Relaxed structures: Pm-3m Cu3Au(100) on Fm-3m TiN(100)

5 cells of Cu3Au(100) on 8 of TiN(100), with [02-1] along [001]; the film is strained by +1.6% and +1.6% in the plane and −2.2% along its normal. The learned potential PET-MAD placed the film on the substrate, for up to three pairs of terminations. DFT then relaxed up to 6 Å on each side of the interface, with the rest of the substrate held and the rest of the film rigid, and the same atoms of each slab alone.

The interface (20 Au, 60 Cu, 48 N and 48 Ti atoms), relaxed in r2SCAN+rVV10:
176
Lattice="5.9858 5.9858 0 -5.9858 5.9858 0 0 0 40.32" pbc="T T F"
N -2.991 2.993 7.425
N 0.001 2.993 7.425
N -5.984 5.985 7.425
N -2.992 5.985 7.425
N 0.001 5.985 7.425
N 2.994 5.985 7.425
N -2.992 8.978 7.425
N 0.001 8.978 7.425
Ti -1.496 4.487 7.607
Ti 1.496 4.487 7.607
Ti -4.489 7.48 7.607
Ti -1.496 7.48 7.607
Ti 1.496 7.48 7.607
Ti 4.489 7.48 7.607
Ti -1.496 10.473 7.607
Ti 1.496 10.473 7.607
Ti -0.002 2.991 9.608
Ti 2.991 2.991 9.608
N -1.497 4.488 9.588
N 1.496 4.488 9.588
Ti -2.995 5.984 9.608
Ti -0.002 5.984 9.608
Ti 2.991 5.984 9.608
Ti 5.984 5.984 9.608
N -4.49 7.481 9.588
N -1.497 7.481 9.588
N 1.496 7.481 9.588
N 4.489 7.481 9.588
Ti -0.002 8.977 9.608
Ti 2.991 8.977 9.608
N -1.497 10.473 9.588
N 1.496 10.473 9.588
Ti 1.494 1.496 11.688
N -0.001 2.992 11.718
N 2.992 2.992 11.718
Ti -1.499 4.489 11.688
Ti 1.494 4.489 11.688
Ti 4.487 4.489 11.688
N -2.993 5.984 11.718
N -0.001 5.984 11.718
N 2.992 5.984 11.718
N 5.985 5.984 11.718
Ti -1.499 7.482 11.688
Ti 1.494 7.482 11.688
Ti 4.487 7.482 11.688
N -0.001 8.977 11.718
N 2.992 8.977 11.718
Ti 1.494 10.475 11.688
N 1.495 1.498 13.797
Ti -0.002 2.992 13.829
Ti 2.991 2.992 13.825
N -1.502 4.486 13.799
N 1.497 4.488 13.796
N 4.487 4.486 13.797
Ti -2.995 5.985 13.83
Ti 0 5.987 13.827
Ti 2.991 5.987 13.829
Ti 5.984 5.986 13.826
N -1.501 7.482 13.797
N 1.498 7.484 13.799
N 4.485 7.485 13.799
Ti 0 8.977 13.83
Ti 2.991 8.975 13.829
N 1.498 10.471 13.8
Ti -1.484 1.493 15.914
Ti 1.481 1.487 15.904
N 2.991 2.993 15.937
Ti -1.495 4.504 15.915
Ti 1.485 4.503 15.903
Ti -1.49 7.467 15.905
Ti 1.491 7.469 15.914
Ti -1.483 10.484 15.904
Ti 1.481 10.479 15.915
N -0.004 2.996 15.959
N -2.998 5.984 15.961
N -0.002 5.986 15.967
N 2.994 5.987 15.959
N 5.984 5.985 15.967
N 0 8.976 15.961
N 2.991 8.979 15.959
Ti -0.007 3.019 17.978
Ti 2.991 2.994 17.957
N 1.493 4.479 18.035
N 4.478 4.49 18.037
Ti -3.022 5.98 17.979
Ti 0 5.987 18.046
Ti 3.018 5.99 17.978
Ti 5.982 5.987 18.047
N -4.481 7.481 18.035
N -1.498 7.492 18.038
Ti 0.003 8.953 17.979
Ti 2.992 8.975 18.001
N -1.487 1.51 18.065
N -1.512 4.5 18.065
N 1.509 7.471 18.067
N 1.484 10.46 18.067
Cu 1.65 1.675 20.003
Cu 1.663 4.33 20.003
Cu 4.317 4.325 20.006
Cu -1.671 7.652 20.005
Cu -1.333 2.039 20.083
Cu -2.029 4.628 20.073
Cu 2.04 7.325 20.083
Cu 1.354 9.936 20.077
Cu -0.005 5.99 20.61
Cu 0.002 11.968 20.61
Cu -2.992 2.994 21.838
Au 2.989 2.995 21.861
Au -0.536 4.002 22.036
Au -3.994 5.454 22.03
Au 3.994 6.52 22.028
Au 0.533 7.981 22.028
Cu 0.589 1.749 22.207
Cu 1.744 5.397 22.207
Cu -1.747 6.585 22.212
Cu -0.596 10.227 22.209
Cu -0.002 0.003 23.875
Cu -1.265 2.347 23.874
Cu 1.228 3.562 23.888
Cu -2.347 4.727 23.876
Cu 3.557 4.761 23.888
Cu 0 5.99 23.877
Cu -3.562 7.218 23.887
Cu 2.344 7.252 23.873
Cu -1.23 8.417 23.888
Cu 1.262 9.629 23.873
Cu 0.597 1.799 25.705
Cu -2.994 2.996 25.705
Au 2.992 2.996 25.705
Au -0.6 4.193 25.705
Au -4.191 5.39 25.705
Cu 1.794 5.39 25.705
Cu -1.797 6.587 25.705
Au 4.189 6.587 25.705
Au 0.597 7.785 25.705
Cu -0.6 10.179 25.705
Cu -0.001 0.003 27.528
Cu -1.198 2.397 27.528
Cu 1.196 3.595 27.528
Cu -2.396 4.792 27.528
Cu 3.59 4.792 27.528
Cu -0.001 5.989 27.528
Cu -3.593 7.186 27.528
Cu 2.393 7.186 27.528
Cu -1.198 8.383 27.528
Cu 1.196 9.58 27.528
Cu 0.596 1.799 29.339
Cu -2.996 2.997 29.339
Au 2.991 2.996 29.328
Au -0.6 4.193 29.328
Au -4.192 5.39 29.328
Cu 1.793 5.391 29.339
Cu -1.799 6.588 29.339
Au 4.188 6.588 29.328
Au 0.597 7.785 29.328
Cu -0.602 10.18 29.339
Cu 0 0.009 31.152
Cu -1.205 2.399 31.152
Cu 1.197 3.6 31.152
Cu -2.394 4.798 31.152
Cu 3.584 4.793 31.152
Cu -0.008 5.99 31.152
Cu -3.599 7.188 31.152
Cu 2.394 7.192 31.152
Cu -1.197 8.389 31.152
Cu 1.19 9.582 31.152
Cu 0.595 1.802 32.828
Cu -2.997 2.999 32.828
Cu 1.792 5.393 32.828
Cu -1.8 6.59 32.828
Cu -0.603 10.182 32.828
Au 2.989 2.996 32.968
Au -0.602 4.193 32.968
Au -4.194 5.39 32.968
Au 4.186 6.588 32.968
Au 0.595 7.785 32.968

The strained slab of Pm-3m Cu3Au(100) alone (20 Au and 60 Cu atoms), relaxed in r2SCAN+rVV10:
80
Lattice="5.9858 5.9858 0 -5.9858 5.9858 0 0 0 25.92" pbc="T T F"
Cu 0 0.005 6.541
Cu -1.198 2.4 6.541
Cu 1.197 3.596 6.541
Cu -2.394 4.793 6.541
Cu 3.591 4.795 6.541
Cu 0 5.992 6.541
Cu -3.592 7.189 6.541
Cu 2.395 7.188 6.541
Cu -1.197 8.385 6.541
Cu 1.197 9.583 6.541
Cu 0.599 1.801 8.307
Cu -2.993 2.998 8.307
Au 2.993 2.999 8.324
Au -0.598 4.196 8.324
Au -4.189 5.393 8.324
Cu 1.796 5.393 8.307
Cu -1.795 6.59 8.307
Au 4.191 6.59 8.324
Au 0.599 7.787 8.324
Cu -0.598 10.181 8.307
Cu 0.001 0.006 10.176
Cu -1.197 2.4 10.176
Cu 1.198 3.597 10.176
Cu -2.393 4.794 10.176
Cu 3.592 4.795 10.176
Cu 0 5.992 10.176
Cu -3.591 7.189 10.176
Cu 2.395 7.189 10.176
Cu -1.196 8.386 10.176
Cu 1.197 9.583 10.176
Cu 0.6 1.802 12.025
Cu -2.992 2.999 12.025
Au 2.994 2.999 12.025
Au -0.597 4.196 12.025
Au -4.189 5.393 12.025
Cu 1.797 5.393 12.025
Cu -1.794 6.59 12.025
Au 4.191 6.59 12.025
Au 0.6 7.787 12.025
Cu -0.597 10.182 12.025
Cu 0.001 0.006 13.848
Cu -1.196 2.4 13.848
Cu 1.198 3.597 13.848
Cu -2.393 4.795 13.848
Cu 3.593 4.795 13.848
Cu 0.001 5.992 13.848
Cu -3.59 7.189 13.848
Cu 2.396 7.189 13.848
Cu -1.196 8.386 13.848
Cu 1.198 9.583 13.848
Au 2.994 2.999 15.648
Au -0.598 4.196 15.648
Au -4.189 5.393 15.648
Au 4.191 6.59 15.648
Au 0.6 7.787 15.648
Cu 0.598 1.802 15.659
Cu -2.993 2.999 15.659
Cu 1.795 5.394 15.659
Cu -1.796 6.591 15.659
Cu -0.599 10.182 15.659
Cu 0.002 0.012 17.473
Cu -1.202 2.402 17.472
Cu 1.2 3.603 17.473
Cu -2.392 4.8 17.473
Cu 3.586 4.796 17.472
Cu -0.005 5.993 17.472
Cu -3.596 7.19 17.472
Cu 2.397 7.195 17.473
Cu -1.195 8.392 17.473
Cu 1.192 9.585 17.472
Cu 0.597 1.805 19.148
Cu -2.994 3.002 19.148
Cu 1.794 5.396 19.148
Cu -1.797 6.593 19.148
Cu -0.6 10.185 19.148
Au 2.992 2.999 19.288
Au -0.6 4.196 19.288
Au -4.191 5.393 19.288
Au 4.189 6.59 19.288
Au 0.597 7.787 19.288

The interface (20 Au, 60 Cu, 48 N and 48 Ti atoms), relaxed in r2SCAN+rVV10:
176
Lattice="5.9858 5.9858 0 -5.9858 5.9858 0 0 0 40.32" pbc="T T F"
N -2.991 2.993 7.261
N 0.001 2.993 7.261
N -5.984 5.985 7.261
N -2.992 5.985 7.261
N 0.001 5.985 7.261
N 2.994 5.985 7.261
N -2.992 8.978 7.261
N 0.001 8.978 7.261
Ti -1.496 4.487 7.444
Ti 1.496 4.487 7.444
Ti -4.489 7.48 7.444
Ti -1.496 7.48 7.444
Ti 1.496 7.48 7.444
Ti 4.489 7.48 7.444
Ti -1.496 10.473 7.444
Ti 1.496 10.473 7.444
Ti -0.002 2.991 9.445
Ti 2.991 2.991 9.445
N -1.497 4.488 9.425
N 1.496 4.488 9.425
Ti -2.995 5.984 9.445
Ti -0.002 5.984 9.445
Ti 2.991 5.984 9.445
Ti 5.984 5.984 9.445
N -4.49 7.481 9.425
N -1.497 7.481 9.425
N 1.496 7.481 9.425
N 4.489 7.481 9.425
Ti -0.002 8.977 9.445
Ti 2.991 8.977 9.445
N -1.497 10.473 9.425
N 1.496 10.473 9.425
Ti 1.494 1.496 11.525
Ti -1.499 4.489 11.525
Ti 1.494 4.489 11.525
Ti 4.487 4.489 11.525
Ti -1.499 7.482 11.525
Ti 1.494 7.482 11.525
Ti 4.487 7.482 11.525
Ti 1.494 10.475 11.525
N -0.001 2.992 11.554
N 2.992 2.992 11.554
N -2.993 5.984 11.554
N -0.001 5.984 11.554
N 2.992 5.984 11.554
N 5.985 5.984 11.554
N -0.001 8.977 11.554
N 2.992 8.977 11.554
N 1.494 1.496 13.645
N -1.499 4.49 13.623
N 1.495 4.488 13.629
N 4.486 4.49 13.623
N -1.5 7.482 13.629
N 1.494 7.482 13.632
N 4.487 7.483 13.628
N 1.493 10.476 13.629
Ti -0.003 2.987 13.681
Ti 2.983 2.993 13.681
Ti -5.982 5.985 13.682
Ti -2.995 5.992 13.682
Ti 0.006 5.982 13.678
Ti 2.993 5.994 13.678
Ti -0.005 8.971 13.679
Ti 2.982 8.982 13.678
N -0.004 0.004 15.819
Ti -1.495 1.504 15.76
Ti 1.492 1.499 15.778
N -0.001 2.995 15.817
N 2.99 2.991 15.815
Ti -1.5 4.491 15.761
Ti 1.499 4.487 15.761
Ti 4.488 4.488 15.761
N -3 5.987 15.816
N 0 5.982 15.811
N 2.994 5.989 15.807
Ti -1.504 7.475 15.762
Ti 1.491 7.482 15.754
N -0.008 8.975 15.81
N 2.985 8.984 15.806
Ti 1.485 10.482 15.761
N -1.512 1.524 17.847
N -1.505 4.49 17.819
N 4.487 4.489 17.819
N 1.468 10.466 17.849
Ti -3.029 3.029 17.852
Ti -0.044 2.98 17.877
Ti 2.973 3.033 17.875
N 1.519 4.501 17.852
Ti -2.959 6.003 17.877
Ti 0.028 5.951 17.862
Ti 3.026 6.017 17.854
N -1.491 7.458 17.856
N 1.496 7.481 17.858
Ti -0.04 8.948 17.858
Ti 0.011 11.934 17.88
N 1.489 1.501 17.961
Cu 1.424 1.553 20.167
Au 1.409 7.557 20.373
Au 0.185 3.963 20.476
Au -3.339 5.141 20.485
Au 4.992 6.319 20.469
Au -2.172 8.782 20.494
Cu -2.174 2.753 20.608
Cu 2.597 5.151 20.59
Cu -0.988 6.365 20.567
Cu 0.223 9.95 20.589
Cu -0.329 2.146 22.27
Cu 1.992 3.31 22.278
Cu -1.576 4.567 22.34
Cu 4.404 4.566 22.34
Cu -5.161 5.807 22.268
Cu 0.805 5.783 22.288
Cu 3.18 6.946 22.295
Cu -2.825 6.963 22.276
Cu -0.355 8.147 22.295
Cu 2.007 9.318 22.298
Cu 1.412 1.565 24.142
Cu -2.174 2.76 24.102
Au 0.225 3.962 24.134
Au -3.392 5.154 24.133
Cu 2.603 5.151 24.106
Cu -0.989 6.358 24.112
Au 5.002 6.369 24.135
Au -2.177 8.738 24.132
Cu 0.216 9.952 24.107
Au 1.412 7.549 24.16
Cu -0.385 2.164 25.969
Cu 2.009 3.362 25.969
Cu -1.582 4.559 25.969
Cu 4.404 4.559 25.969
Cu -5.173 5.756 25.969
Cu 0.812 5.756 25.969
Cu -2.779 6.953 25.969
Cu 3.207 6.953 25.969
Cu -0.385 8.15 25.969
Cu 2.009 9.347 25.969
Cu 1.411 1.566 27.792
Cu -2.181 2.763 27.792
Au 0.214 3.96 27.792
Au -3.378 5.157 27.792
Cu 2.608 5.157 27.792
Cu -0.983 6.354 27.792
Au 5.002 6.354 27.792
Au 1.411 7.552 27.792
Au -2.181 8.749 27.792
Cu 0.214 9.946 27.792
Cu -0.386 2.164 29.603
Cu 2.008 3.36 29.604
Cu -1.583 4.557 29.604
Cu 4.403 4.558 29.603
Cu -5.175 5.754 29.604
Cu 0.811 5.755 29.603
Cu -2.78 6.952 29.603
Cu 3.205 6.951 29.604
Cu -0.386 8.148 29.604
Cu 2.008 9.347 29.603
Cu 1.411 1.566 31.432
Cu -2.181 2.763 31.432
Au 0.213 3.961 31.427
Au -3.378 5.158 31.427
Cu 2.608 5.158 31.432
Cu -0.984 6.355 31.432
Au 5.002 6.355 31.427
Au 1.41 7.552 31.427
Au -2.181 8.749 31.427
Cu 0.213 9.946 31.432
Cu -0.387 2.163 33.186
Cu 2.007 3.361 33.185
Cu -1.585 4.559 33.185
Cu 4.401 4.557 33.186
Cu -5.176 5.756 33.185
Cu 0.81 5.755 33.186
Cu -2.782 6.952 33.186
Cu 3.204 6.953 33.185
Cu -0.388 8.15 33.185
Cu 2.007 9.346 33.186

The strained slab of Pm-3m Cu3Au(100) alone (20 Au and 60 Cu atoms), relaxed in r2SCAN+rVV10:
80
Lattice="5.9858 5.9858 0 -5.9858 5.9858 0 0 0 25.92" pbc="T T F"
Au 0.203 3.966 6.538
Au -3.388 5.163 6.538
Au 4.992 6.361 6.538
Au 1.401 7.558 6.538
Au -2.191 8.755 6.538
Cu 1.401 1.572 6.657
Cu -2.191 2.769 6.657
Cu 2.598 5.163 6.657
Cu -0.994 6.361 6.657
Cu 0.203 9.952 6.657
Cu -0.395 2.171 8.361
Cu 1.999 3.368 8.362
Cu -1.592 4.565 8.362
Cu 4.393 4.565 8.361
Cu -5.184 5.762 8.362
Cu 0.802 5.762 8.361
Cu -2.789 6.959 8.361
Cu 3.196 6.959 8.362
Cu -0.395 8.156 8.362
Cu 1.999 9.354 8.361
Cu 1.401 1.572 10.192
Cu -2.191 2.769 10.192
Au 0.204 3.966 10.23
Au -3.388 5.164 10.23
Cu 2.598 5.164 10.192
Cu -0.993 6.361 10.192
Au 4.992 6.361 10.23
Au 1.401 7.558 10.23
Au -2.191 8.755 10.23
Cu 0.204 9.952 10.192
Cu -0.395 2.171 12.072
Cu 2 3.368 12.072
Cu -1.592 4.565 12.072
Cu 4.394 4.565 12.072
Cu -5.183 5.762 12.072
Cu 0.802 5.762 12.072
Cu -2.789 6.959 12.072
Cu 3.197 6.959 12.072
Cu -0.395 8.157 12.072
Cu 2 9.354 12.072
Cu 1.401 1.572 13.894
Cu -2.19 2.769 13.894
Au 0.204 3.966 13.894
Au -3.388 5.164 13.894
Cu 2.598 5.164 13.894
Cu -0.993 6.361 13.894
Au 4.992 6.361 13.894
Au 1.401 7.558 13.894
Au -2.19 8.755 13.894
Cu 0.204 9.952 13.894
Cu -0.396 2.17 15.706
Cu 1.998 3.366 15.706
Cu -1.593 4.563 15.706
Cu 4.393 4.565 15.706
Cu -5.184 5.76 15.706
Cu 0.801 5.762 15.706
Cu -2.79 6.959 15.706
Cu 3.196 6.957 15.706
Cu -0.396 8.155 15.706
Cu 1.999 9.353 15.706
Cu 1.401 1.573 17.535
Cu -2.191 2.77 17.535
Au 0.203 3.967 17.529
Au -3.388 5.164 17.529
Cu 2.598 5.164 17.535
Cu -0.994 6.361 17.535
Au 4.992 6.361 17.529
Au 1.4 7.559 17.529
Au -2.191 8.756 17.529
Cu 0.204 9.953 17.535
Cu -0.397 2.169 19.288
Cu 1.997 3.368 19.288
Cu -1.595 4.565 19.288
Cu 4.392 4.564 19.288
Cu -5.186 5.762 19.288
Cu 0.8 5.761 19.288
Cu -2.791 6.958 19.288
Cu 3.194 6.959 19.288
Cu -0.397 8.156 19.288
Cu 1.997 9.352 19.288
